Relaxed structures from a DFT study of these cases:
- tetraisopropoxohafnium adsorbed on a full inhibitor layer of acetylacetone (enol) (bound by Hacac + NH2* → C5H7O2* + NH3; 3.4 per nm²) on amorphous Si3N4 with 4.3 NH2 and 4.3 NH per nm²
- the reaction N-H* + Hf(OiPr)4 → N-Hf(OiPr)3* + iPrOH (Hf(OiPr)4 = tetraisopropoxohafnium) at a full inhibitor layer of acetylacetone (enol) (bound by Hacac + NH2* → C5H7O2* + NH3; 3.4 per nm²) on amorphous Si3N4 with 4.3 NH2 and 4.3 NH per nm²
- the reaction [C5H7O2]* + Hf(OiPr)4 → OiPr* + [C5H7O2]Hf(OiPr)3 (Hf(OiPr)4 = tetraisopropoxohafnium) at a full inhibitor layer of acetylacetone (enol) (bound by Hacac + NH2* → C5H7O2* + NH3; 3.4 per nm²) on amorphous Si3N4 with 4.3 NH2 and 4.3 NH per nm²
- tetraisopropoxohafnium adsorbed on a full inhibitor layer of acetylacetone (enol) (bound by Hacac + NH2* → C5H7O2* + NH3; 3.4 per nm²), less one molecule per cell, on amorphous Si3N4 with 4.3 NH2 and 4.3 NH per nm²
- the reaction N-H* + Hf(OiPr)4 → N-Hf(OiPr)3* + iPrOH (Hf(OiPr)4 = tetraisopropoxohafnium) at a full inhibitor layer of acetylacetone (enol) (bound by Hacac + NH2* → C5H7O2* + NH3; 3.4 per nm²), less one molecule per cell, on amorphous Si3N4 with 4.3 NH2 and 4.3 NH per nm²
- the reaction [C5H7O2]* + Hf(OiPr)4 → OiPr* + [C5H7O2]Hf(OiPr)3 (Hf(OiPr)4 = tetraisopropoxohafnium) at a full inhibitor layer of acetylacetone (enol) (bound by Hacac + NH2* → C5H7O2* + NH3; 3.4 per nm²), less one molecule per cell, on amorphous Si3N4 with 4.3 NH2 and 4.3 NH per nm²

They can include metastable forms and reference structures, such as a clean host or a free molecule. Learned potentials proposed many of the starting structures, and made any amorphous part.

A slab (C24H63HfN43O9Si31), relaxed in r2SCAN+rVV10 with the first 39 atoms held:
171
Lattice="10.7284 0 0 0.5929 10.8538 0 0 0 32.5" pbc="T T F"
H 2.188 4.547 6
H 5.754 2.33 6.18
H 10.494 4.261 6.169
H 3.997 7.335 6.398
H 6.981 8.052 6.418
H 3.483 2.948 6.589
H 6.258 10.457 6.727
H 5.228 4.859 6.786
Si 1.007 4.577 6.898
H 1.956 8.568 7.009
H 10.335 1.802 7.179
N 3.734 6.919 7.282
Si 5.192 1.868 7.478
N 3.711 2.662 7.536
N 8.811 6.255 7.483
H 2.967 10.382 7.474
N 5.474 0.144 7.553
H 8.732 0.884 7.606
H 11.187 8.916 7.608
N 0.959 6.191 7.706
Si 7.428 7.49 7.714
N 8.138 0.096 7.828
Si 4.791 5.75 7.882
Si 2.231 7.385 7.867
N 10.335 8.554 8.019
N 1.193 3.546 8.275
Si 10.277 6.88 8.401
N 3.258 10.443 8.433
Si 10.619 2.415 8.501
N 6.178 6.616 8.522
Si 6.697 0.455 8.707
N 6.376 2.136 8.839
Si 2.889 3.427 8.774
Si 9.291 9.658 8.783
Si 8.696 4.95 8.914
N 7.897 8.588 8.904
N 9.094 3.269 8.985
N 3.942 4.813 9.137
N 2.371 7.853 9.543
Si 2.267 0.794 9.619
N 0.549 1.164 9.582
Si 3.493 9.258 9.628
N 9.787 5.972 9.788
Si 7.498 3.021 9.861
N 7.276 4.738 9.898
N 3.082 2.266 9.997
N 4.987 8.621 10.014
Si 6.644 8.913 10.039
Si 6.423 6.192 10.213
N 7.101 10.526 10.332
N 9.642 10.578 10.3
Si 3.941 5.086 10.831
N 3.442 10.554 10.795
Si 10.523 0.299 10.906
Si 1.978 7.07 11.099
N 7.056 7.568 11.083
N 2.322 5.342 11.322
N 5.015 6.287 11.254
Si 10.039 5.743 11.439
N 7.769 2.462 11.492
N 0.98 9.688 11.53
Si 8.427 10.35 11.49
Si 3.673 2.443 11.613
N 4.658 3.788 11.618
Si 4.706 7.951 11.633
N 0.398 7.045 11.74
N 10.509 4.097 11.788
N 3.037 8.006 12.126
N 4.746 1.256 12.203
Si 4.392 10.702 12.247
N 10.499 1.354 12.339
Si 1.415 4.227 12.323
N 8.991 8.866 12.281
Si 9.41 2.75 12.388
Si 10.657 8.588 12.357
H 5.093 3.99 12.515
N 8.742 6.033 12.541
Si 7.969 7.533 12.491
Si 6.464 1.72 12.585
N 2.226 2.721 12.571
N 5.275 9.273 12.605
Si 2.14 9.393 12.784
N 7.376 0.326 12.889
Si 1.298 1.402 13.237
N 2.934 10.847 13.268
H 6.36 5.319 13.48
H 9.018 5.703 13.464
H 5.66 9.248 13.549
H 3.663 5.496 13.737
N 0.856 8.851 13.801
H 7.911 10.655 13.752
H 8.433 3.936 13.892
O 1.181 4.877 13.886
O 7.199 7.78 13.946
N 6.109 2.661 13.974
N 9.005 3.095 13.995
H 5.339 2.262 14.496
C 6.452 5.57 14.536
H 0.993 8.171 14.534
H 6.905 2.785 14.586
C 3.218 5.965 14.611
H 3.419 7.035 14.595
C 1.76 5.705 14.718
H 3.312 3.279 14.765
C 6.444 7.031 14.758
O 1.031 1.778 14.865
H 7.406 5.183 14.896
H 5.673 5.068 15.099
O 9.668 5.379 15.436
H 3.692 5.569 15.511
O 6.08 9.892 15.455
H 11.089 10.247 15.637
C 2.172 1.707 15.66
C 2.974 2.95 15.749
C 1.053 6.367 15.696
C 5.791 7.578 15.807
H 9.78 8.373 15.827
C 10.376 6.327 15.856
Hf 9.42 3.202 16.098
H 2.336 3.728 16.172
C 5.821 8.964 16.22
C 2.55 0.569 16.258
H 1.61 7.115 16.253
O 2.901 9.085 16.316
C 2.365 10.192 16.342
H 3.835 2.797 16.402
H 5.276 6.89 16.463
C 9.702 7.506 16.49
H 6.107 0.741 16.637
C 0.9 10.341 16.582
H 3.543 0.549 16.692
O 8.693 1.494 16.714
H 8.651 7.299 16.673
H 0.051 0.452 17.007
H 6.298 2.466 17.017
O 8.02 4.065 17.132
H 7.379 5.997 17.123
O 0.282 3.41 17.235
H 0.574 9.541 17.242
C 6.398 1.456 17.406
H 5.393 4.536 17.356
H 10.197 7.779 17.423
H 8.483 9.951 17.502
C 5.561 9.154 17.696
C 7.844 1.224 17.816
C 7.428 5.142 17.807
H 4.649 8.626 17.971
H 5.482 10.201 17.966
C 6.001 4.805 18.222
H 5.728 1.357 18.267
H 6.388 8.706 18.256
C 8.67 10.66 18.312
H 2.377 4.671 18.353
H 0.917 5.656 18.496
H 8.091 1.922 18.632
H 2.218 2.126 18.624
C 0.568 3.521 18.617
H 5.538 5.665 18.714
H 9.29 5.753 18.719
H 9.696 10.533 18.658
H 0.644 1.386 18.946
H 5.992 3.961 18.916
C 1.417 4.76 18.868
C 8.263 5.536 19.016
C 1.26 2.268 19.129
H 7.996 10.431 19.141
H 10.35 3.634 19.167
H 7.848 6.423 19.501
H 8.281 4.72 19.743
H 1.609 4.888 19.936
H 1.44 2.347 20.204

A slab (C27H71HfN43O10Si31), relaxed in r2SCAN+rVV10 with the first 39 atoms held:
183
Lattice="10.7284 0 0 0.5929 10.8538 0 0 0 32.5" pbc="T T F"
H 2.188 4.547 6
H 5.754 2.33 6.18
H 10.494 4.261 6.169
H 3.997 7.335 6.398
H 6.981 8.052 6.418
H 3.483 2.948 6.589
H 6.258 10.457 6.727
H 5.228 4.859 6.786
Si 1.007 4.577 6.898
H 1.956 8.568 7.009
H 10.335 1.802 7.179
N 3.734 6.919 7.282
Si 5.192 1.868 7.478
N 3.711 2.662 7.536
N 8.811 6.255 7.483
H 2.967 10.382 7.474
N 5.474 0.144 7.553
H 8.732 0.884 7.606
H 11.187 8.916 7.608
N 0.959 6.191 7.706
Si 7.428 7.49 7.714
N 8.138 0.096 7.828
Si 4.791 5.75 7.882
Si 2.231 7.385 7.867
N 10.335 8.554 8.019
N 1.193 3.546 8.275
Si 10.277 6.88 8.401
N 3.258 10.443 8.433
Si 10.619 2.415 8.501
N 6.178 6.616 8.522
Si 6.697 0.455 8.707
N 6.376 2.136 8.839
Si 2.889 3.427 8.774
Si 9.291 9.658 8.783
Si 8.696 4.95 8.914
N 7.897 8.588 8.904
N 9.094 3.269 8.985
N 3.942 4.813 9.137
N 2.371 7.853 9.543
Si 2.256 0.796 9.613
N 0.54 1.149 9.566
Si 3.475 9.262 9.638
N 9.79 5.973 9.789
Si 7.491 3.03 9.854
N 7.277 4.75 9.899
N 3.076 2.266 9.997
N 4.974 8.634 9.991
Si 6.62 8.935 10.008
Si 6.416 6.204 10.22
N 7.105 10.533 10.331
N 9.658 10.532 10.294
Si 3.946 5.071 10.825
N 3.392 10.56 10.809
Si 10.528 0.28 10.905
Si 2.007 7.069 11.108
N 6.951 7.643 11.146
N 5.007 6.277 11.236
N 2.338 5.336 11.325
N 7.765 2.467 11.478
Si 10.045 5.758 11.451
Si 8.439 10.304 11.471
Si 3.663 2.434 11.616
N 4.674 3.765 11.604
Si 4.775 7.952 11.636
N 0.965 9.692 11.623
N 0.42 7.04 11.732
N 10.536 4.119 11.794
N 3.073 8.011 12.136
N 4.719 1.23 12.199
N 10.466 1.37 12.279
Si 9.418 2.799 12.3
Si 1.441 4.226 12.336
N 9.009 8.835 12.29
Si 4.323 10.702 12.274
Si 10.67 8.546 12.397
Si 6.43 1.723 12.541
H 5.093 4.038 12.486
N 8.748 6.055 12.527
Si 7.951 7.525 12.517
N 2.222 2.703 12.575
N 5.193 9.285 12.683
N 7.25 0.249 12.836
Si 2.139 9.352 12.848
H 6.133 9.498 12.99
Si 1.259 1.412 13.248
H 8.498 5.306 13.175
N 2.894 10.837 13.325
H 7.673 0.088 13.736
H 3.799 5.859 13.712
N 8.987 3.334 13.846
O 1.273 4.865 13.899
O 7.063 7.741 13.886
N 0.871 8.736 13.874
N 6.226 2.578 13.998
H 6.479 3.556 14.177
H 3.88 4.184 14.291
H 8.262 2.871 14.373
H 5.365 2.354 14.482
H 9.695 3.737 14.453
H 1.022 7.946 14.49
C 3.574 5.199 14.554
O 6.634 5.221 14.56
H 9.453 0.327 14.689
O 0.889 1.85 14.777
C 2.119 5.208 14.849
H 4.354 8.765 14.993
H 8.742 9.47 15.075
C 7.342 7.917 15.184
H 7.068 10.03 15.244
H 4.154 5.523 15.415
C 7.789 9.274 15.572
H 0.964 0.029 15.738
C 9.671 0.694 15.692
C 6.933 5.55 15.712
H 3.023 0.481 15.754
C 0.423 0.981 15.817
H 9.08 1.591 15.885
O 10.073 5.112 15.997
C 4.004 8.771 16.033
H 2.932 8.987 16.004
C 1.664 5.62 16.077
C 7.221 6.911 16.077
C 3.853 0.349 16.437
C 10.983 5.799 16.438
H 9.986 10.783 16.418
H 7.689 3.729 16.488
H 4.184 7.793 16.475
H 7.91 9.354 16.649
O 3.922 2.682 16.669
H 2.396 6.151 16.682
C 6.999 4.517 16.796
H 10.903 7.896 16.837
C 4.759 9.833 16.807
C 4.452 1.485 16.907
H 6.543 1.713 16.899
H 6.009 4.075 16.91
C 0.722 1.652 17.141
H 0.355 2.68 17.107
H 7.41 7.145 17.115
H 1.797 1.626 17.342
C 10.712 6.957 17.37
C 5.761 1.48 17.63
H 7.329 4.926 17.748
H 9.676 6.94 17.698
O 5.549 9.486 17.69
H 0.222 1.134 17.962
H 5.961 0.5 18.054
Hf 2.957 3.885 18.062
H 0.657 6.919 18.228
O 4.09 5.413 18.274
H 5.788 2.255 18.397
H 9.387 3.663 18.44
H 5.369 6.991 18.387
H 3.065 7.829 18.656
O 1.187 4.351 18.758
C 4.679 6.45 19.045
H 9.404 5.199 19.312
C 9.607 4.129 19.4
O 3.398 2.708 19.482
C 3.605 7.417 19.51
H 4.263 0.879 19.707
C 0.33 3.899 19.789
H 6.187 5.128 19.848
H 0.486 2.818 19.922
H 1.839 0.667 20.126
H 4.054 8.251 20.052
H 8.937 3.711 20.156
C 5.446 5.845 20.207
H 2.893 6.903 20.163
C 3.758 1.632 20.325
H 5.962 6.624 20.772
C 2.509 1.004 20.919
H 5.592 2.594 20.935
H 4.762 5.32 20.878
H 0.545 5.681 20.978
C 0.691 4.603 21.087
H 1.738 4.419 21.337
C 4.716 2.13 21.391
H 2.775 0.142 21.533
H 1.979 1.726 21.544
H 10.796 4.251 21.912
H 5.051 1.304 22.022
H 4.223 2.873 22.023

A slab (C13H43N43O5Si31), relaxed in r2SCAN+rVV10 with the first 39 atoms held:
135
Lattice="10.7284 0 0 0.5929 10.8538 0 0 0 32.5" pbc="T T F"
H 2.188 4.547 6
H 5.754 2.33 6.18
H 10.494 4.261 6.169
H 3.997 7.335 6.398
H 6.981 8.052 6.418
H 3.483 2.948 6.589
H 6.258 10.457 6.727
H 5.228 4.859 6.786
Si 1.007 4.577 6.898
H 1.956 8.568 7.009
H 10.335 1.802 7.179
N 3.734 6.919 7.282
Si 5.192 1.868 7.478
N 3.711 2.662 7.536
N 8.811 6.255 7.483
H 2.967 10.382 7.474
N 5.474 0.144 7.553
H 8.732 0.884 7.606
H 11.187 8.916 7.608
N 0.959 6.191 7.706
Si 7.428 7.49 7.714
N 8.138 0.096 7.828
Si 4.791 5.75 7.882
Si 2.231 7.385 7.867
N 10.335 8.554 8.019
N 1.193 3.546 8.275
Si 10.277 6.88 8.401
N 3.258 10.443 8.433
Si 10.619 2.415 8.501
N 6.178 6.616 8.522
Si 6.697 0.455 8.707
N 6.376 2.136 8.839
Si 2.889 3.427 8.774
Si 9.291 9.658 8.783
Si 8.696 4.95 8.914
N 7.897 8.588 8.904
N 9.094 3.269 8.985
N 3.942 4.813 9.137
N 2.371 7.853 9.543
Si 2.256 0.796 9.613
N 0.54 1.149 9.566
Si 3.475 9.261 9.639
N 9.787 5.974 9.789
Si 7.493 3.03 9.852
N 7.276 4.749 9.899
N 3.079 2.263 9.992
N 4.975 8.634 9.996
Si 6.623 8.931 10.013
Si 6.417 6.205 10.222
N 7.106 10.531 10.336
N 9.66 10.527 10.296
Si 3.944 5.075 10.825
N 3.39 10.559 10.811
Si 10.529 0.278 10.907
Si 2.003 7.072 11.107
N 6.961 7.638 11.148
N 5.007 6.279 11.239
N 2.334 5.34 11.319
N 7.767 2.464 11.474
Si 10.041 5.756 11.451
Si 8.442 10.299 11.473
Si 3.662 2.437 11.611
N 4.672 3.769 11.604
Si 4.766 7.954 11.641
N 0.968 9.692 11.624
N 0.415 7.041 11.727
N 10.527 4.114 11.787
N 3.068 8.015 12.135
N 4.721 1.229 12.193
N 10.467 1.367 12.282
Si 9.417 2.795 12.303
Si 1.433 4.233 12.333
N 9.01 8.834 12.299
Si 4.325 10.699 12.275
Si 10.673 8.546 12.4
Si 6.434 1.716 12.525
H 5.077 4.042 12.493
N 8.744 6.049 12.529
Si 7.954 7.522 12.523
N 2.222 2.712 12.562
N 5.194 9.282 12.689
N 7.254 0.244 12.844
Si 2.138 9.357 12.855
H 6.133 9.495 12.996
Si 1.265 1.419 13.245
H 8.512 5.306 13.191
N 2.899 10.843 13.332
H 7.767 0.165 13.709
H 3.732 5.931 13.661
N 8.984 3.315 13.856
O 1.222 4.902 13.869
O 7.074 7.716 13.907
N 0.87 8.741 13.873
N 6.221 2.568 13.985
H 6.49 3.538 14.163
H 5.327 2.378 14.418
H 8.292 2.831 14.409
H 9.685 3.761 14.441
H 3.81 4.332 14.404
H 1.014 7.971 14.517
O 6.566 5.199 14.601
C 3.483 5.364 14.561
O 0.907 1.915 14.749
C 2.018 5.382 14.808
H 8.712 9.479 15.13
H 10.466 10.797 15.06
C 7.322 7.89 15.207
H 7.03 9.997 15.257
H 4.034 5.787 15.397
C 7.753 9.255 15.605
C 6.854 5.526 15.752
H 1.414 0.326 15.945
C 10.014 0.57 15.942
C 0.689 1.15 15.934
O 9.961 5.237 15.875
H 9.269 1.369 15.95
C 1.511 5.901 15.965
C 7.169 6.89 16.107
C 10.857 5.901 16.392
H 6.558 3.542 16.527
H 2.231 6.354 16.634
H 7.869 9.336 16.684
H 10.462 10.799 16.828
C 6.927 4.51 16.862
C 0.936 2.076 17.108
H 1.947 2.485 17.067
H 0.23 2.91 17.071
H 7.371 7.119 17.145
H 7.978 4.416 17.152
H 10.373 7.821 17.181
C 10.536 6.808 17.564
H 6.367 4.845 17.738
H 0.809 1.544 18.052
H 9.623 6.475 18.054
H 0.625 6.861 18.284

A molecule (C14H28HfO5), relaxed in r2SCAN+rVV10:
48
C14H28HfO5
C -2.163 -3.263 -2.58
C -0.965 -2.627 -3.261
O -0.492 -3.134 -4.271
C -0.478 -1.421 -2.607
C 0.571 -0.639 -2.984
C 1.427 -0.849 -4.181
O 0.91 0.428 -2.262
H -2.999 -2.559 -2.551
H -1.923 -3.512 -1.543
H -2.459 -4.162 -3.116
H -1.03 -1.11 -1.722
H 2.463 -0.984 -3.859
H 1.098 -1.709 -4.755
H 1.404 0.057 -4.792
Hf 0.626 0.874 -0.334
C -3.413 0.128 -0.278
C -2.573 1.158 0.457
C -2.626 0.973 1.964
O -1.235 1.067 0.02
H -3.334 0.269 -1.357
H -4.463 0.21 0.008
H -3.067 -0.88 -0.034
H -2.935 2.163 0.205
H -1.99 1.705 2.463
H -2.28 -0.029 2.229
H -3.646 1.093 2.333
C 1.365 3.757 2.067
C 2.224 3.447 0.853
C 3.596 2.922 1.236
O 1.567 2.499 0.039
H 1.244 2.856 2.676
H 0.378 4.103 1.759
H 1.827 4.529 2.686
H 2.342 4.36 0.255
H 4.141 3.657 1.831
H 3.492 2.007 1.825
H 4.18 2.694 0.345
C 0.221 -2.648 1.155
C 1.3 -1.671 1.59
C 1.105 -1.187 3.016
O 1.308 -0.562 0.715
H 0.382 -2.956 0.121
H -0.761 -2.172 1.227
H 0.22 -3.536 1.79
H 2.28 -2.157 1.505
H 1.885 -0.475 3.287
H 1.138 -2.021 3.718
H 0.135 -0.692 3.111

A molecule (C14H28HfO5), relaxed in r2SCAN+rVV10:
48
C14H28HfO5
C -1.35 3.468 -1.368
C -0.976 2.022 -1.503
O -0.321 1.52 -0.543
C -1.353 1.298 -2.646
C -1.028 -0.042 -2.824
C -1.431 -0.768 -4.07
O -0.378 -0.744 -1.971
H -2.007 3.58 -0.502
H -1.849 3.857 -2.252
H -0.452 4.053 -1.162
H -1.907 1.805 -3.422
H -2.031 -1.638 -3.797
H -1.99 -0.138 -4.758
H -0.535 -1.147 -4.566
Hf 0.429 -0.475 -0.035
C -0.765 0.153 3.759
C -1.605 -0.031 2.506
C -2.34 1.245 2.123
O -0.79 -0.455 1.446
H -0.226 -0.766 3.992
H -1.392 0.417 4.613
H -0.037 0.952 3.603
H -2.345 -0.824 2.69
H -2.922 1.091 1.212
H -1.62 2.045 1.939
H -3.018 1.556 2.92
C 3.028 2.413 -0.592
C 2.938 1.467 0.596
C 2.381 2.159 1.831
O 2.143 0.356 0.266
H 3.693 3.251 -0.373
H 2.036 2.806 -0.825
H 3.408 1.887 -1.468
H 3.946 1.093 0.826
H 3.008 3.002 2.126
H 1.373 2.529 1.622
H 2.328 1.458 2.665
C 0.18 -4.12 -1.458
C 0.871 -3.724 -0.161
C 0.149 -4.28 1.058
O 0.953 -2.333 -0.064
H 0.699 -3.685 -2.313
H -0.848 -3.748 -1.46
H 0.159 -5.205 -1.574
H 1.896 -4.124 -0.175
H 0.659 -3.974 1.972
H 0.108 -5.371 1.027
H -0.873 -3.892 1.091

A molecule (C14H28HfO5), relaxed in r2SCAN+rVV10:
48
C14H28HfO5
C -1.588 -2.189 -4.122
C -0.775 -1.209 -3.334
O -0.871 -1.29 -2.071
C 0.034 -0.27 -3.987
C 0.813 0.658 -3.3
C 1.668 1.633 -4.048
O 0.862 0.751 -2.025
H -1.477 -2.058 -5.195
H -2.639 -2.082 -3.844
H -1.29 -3.201 -3.843
H 0.058 -0.268 -5.067
H 2.71 1.491 -3.754
H 1.577 1.528 -5.127
H 1.394 2.648 -3.753
Hf -0.03 -0.283 -0.372
C -3.951 0.764 1.038
C -2.474 0.655 1.376
C -2.243 -0.046 2.705
O -1.816 -0.048 0.344
H -4.085 1.259 0.075
H -4.484 1.336 1.8
H -4.393 -0.233 0.975
H -2.044 1.666 1.437
H -1.174 -0.095 2.923
H -2.638 -1.063 2.663
H -2.737 0.487 3.521
C 0.653 3.404 1.37
C 1.533 2.313 0.778
C 2.774 2.065 1.622
O 0.798 1.125 0.665
H 0.322 3.111 2.37
H -0.229 3.56 0.748
H 1.196 4.348 1.447
H 1.846 2.619 -0.232
H 3.376 2.972 1.707
H 2.483 1.743 2.624
H 3.387 1.281 1.175
C 0.205 -3.424 1.971
C 1.357 -2.691 1.302
C 2.169 -1.875 2.294
O 0.859 -1.856 0.284
H -0.375 -3.976 1.231
H -0.457 -2.706 2.461
H 0.573 -4.126 2.722
H 2.016 -3.429 0.824
H 2.981 -1.354 1.786
H 2.594 -2.516 3.069
H 1.532 -1.125 2.769
